Relaxed structures: P-3m1 MgBr2(0001) on R-3 ScCl3(0001)

3 cells of MgBr2(0001) on 1 of ScCl3(0001), with [01-10] along [1-210]; the film is strained by −4.2% and −4.2% in the plane and +3.1% along its normal. The learned potential PET-MAD placed the film on the substrate, for up to three pairs of terminations. DFT then relaxed up to 6 Å on each side of the interface, with the rest of the substrate held and the rest of the film rigid, and the same atoms of each slab alone.

The interface (18 Br, 24 Cl, 9 Mg and 8 Sc atoms), relaxed in r2SCAN+rVV10:
59
Lattice="6.3481 0 0 -3.174 5.4976 0 0 0 53.76" pbc="T T F"
Cl 4.307 0.133 7.079
Cl 1.132 1.699 7.079
Cl 4.08 3.667 7.08
Sc 6.345 0.001 8.497
Sc 3.17 1.834 8.498
Cl 2.043 0.128 9.908
Cl 5.213 1.708 9.911
Cl 2.257 3.662 9.909
Cl 0.92 1.835 12.979
Cl -2.046 3.783 12.979
Cl 1.125 5.378 12.979
Sc 0 0 14.393
Sc 0 3.665 14.394
Cl -0.92 1.831 15.807
Cl 2.049 3.785 15.807
Cl -1.129 5.379 15.807
Cl 4.094 0.002 18.849
Cl 1.128 1.951 18.849
Cl 4.299 3.545 18.849
Sc 3.174 1.833 20.263
Sc 0 3.665 20.262
Cl -1.125 1.953 21.677
Cl 2.046 3.547 21.677
Cl -0.92 5.496 21.677
Cl 4.315 0.127 24.732
Cl 1.138 1.706 24.731
Cl 4.097 3.668 24.729
Sc 0.012 0 26.141
Sc 3.185 1.833 26.139
Cl 2.051 0.129 27.558
Cl 5.225 1.702 27.558
Cl 2.276 3.664 27.558
Br 4.255 -0.001 30.746
Br 1.081 1.835 30.748
Br -2.089 3.664 30.747
Mg 2.14 0.001 32.298
Mg -1.035 1.835 32.295
Mg 2.139 3.669 32.294
Br 3.197 1.835 33.849
Br 0.025 0.002 33.851
Br 0.026 3.665 33.854
Br 4.255 0.007 37.149
Br 1.081 1.839 37.149
Br -2.093 3.672 37.149
Mg 2.139 0.008 38.702
Mg -1.035 1.84 38.702
Mg 2.139 3.673 38.702
Br 0.023 0.007 40.255
Br 3.197 1.839 40.255
Br 0.023 3.672 40.255
Br 4.253 0.003 43.566
Br 1.079 1.836 43.566
Br -2.095 3.668 43.566
Mg 2.135 0.004 45.119
Mg -1.039 1.837 45.119
Mg 2.135 3.669 45.119
Br 0.021 0.004 46.681
Br 3.195 1.836 46.681
Br 0.021 3.669 46.681

The strained slab of P-3m1 MgBr2(0001) alone (18 Br and 9 Mg atoms), relaxed in r2SCAN+rVV10:
27
Lattice="6.3481 0 0 -3.174 5.4976 0 0 0 30.24" pbc="T T F"
Br 4.256 0.006 7.15
Br -2.093 3.671 7.149
Br 1.081 1.837 7.152
Mg 2.137 0.006 8.709
Mg -1.035 1.841 8.709
Mg 2.138 3.671 8.706
Br 0.023 0.004 10.263
Br 3.198 1.84 10.259
Br 0.026 3.67 10.262
Br 4.255 0.007 13.56
Br 1.081 1.839 13.56
Br -2.093 3.672 13.56
Mg 2.139 0.008 15.113
Mg -1.035 1.84 15.113
Mg 2.139 3.673 15.113
Br 0.023 0.007 16.666
Br 3.197 1.839 16.666
Br 0.023 3.672 16.666
Br 4.253 0.003 19.977
Br 1.079 1.836 19.977
Br -2.095 3.668 19.977
Mg 2.135 0.004 21.53
Mg -1.039 1.837 21.53
Mg 2.135 3.669 21.53
Br 0.021 0.004 23.091
Br 3.195 1.836 23.091
Br 0.021 3.669 23.091
